Relaxed structures: arsenene on HfNCl

In the stack, the two sheets are strained by up to about 3% to share a cell.

The stack (As14Cl14Hf14N14), relaxed in r2SCAN+rVV10:
56
Lattice="9.4294 0 0 -4.7147 8.1661 0 0 0 25.1511" pbc="T T F"
Cl 2.021 0.39 7
Cl 8.082 1.555 7
Cl 4.715 2.722 6.999
Cl 1.347 3.888 7
Cl -2.021 5.056 7
Cl 4.042 6.221 7
Cl 0.674 7.388 7
Hf 0 0 8.801
Hf 6.062 1.167 8.801
Hf 2.694 2.333 8.801
Hf -0.674 3.5 8.801
Hf 5.388 4.666 8.801
Hf 2.021 5.833 8.801
Hf -1.347 7 8.801
N 4.041 0.778 9.25
N 0.673 1.944 9.25
N 6.735 3.111 9.25
N 3.368 4.277 9.25
N 0 5.444 9.25
N -3.368 6.611 9.25
N 2.694 7.777 9.25
N 0 0 10.961
N 6.062 1.167 10.961
N 2.695 2.333 10.961
N -0.673 3.5 10.961
N 5.388 4.666 10.961
N 2.02 5.833 10.961
N -1.347 6.999 10.961
Hf 4.041 0.778 11.409
Hf 0.674 1.944 11.409
Hf 6.735 3.111 11.409
Hf 3.368 4.278 11.41
Hf 0 5.444 11.41
Hf -3.368 6.611 11.409
Hf 2.694 7.778 11.409
Cl 2.019 0.391 13.208
Cl 8.081 1.554 13.211
Cl 4.715 2.722 13.212
Cl 1.347 3.888 13.213
Cl -2.019 5.056 13.211
Cl 4.042 6.22 13.208
Cl 0.673 7.389 13.213
As 5.699 0.948 16.771
As -0.362 2.115 16.773
As 3.004 3.281 16.771
As 6.37 4.447 16.773
As 0.31 5.614 16.771
As 3.676 6.782 16.776
As -2.383 7.945 16.776
As 0.31 0.17 18.152
As 3.678 1.337 18.151
As 7.046 2.503 18.151
As 0.984 3.67 18.152
As 4.351 4.836 18.152
As -1.71 6.002 18.152
As 1.657 7.17 18.152
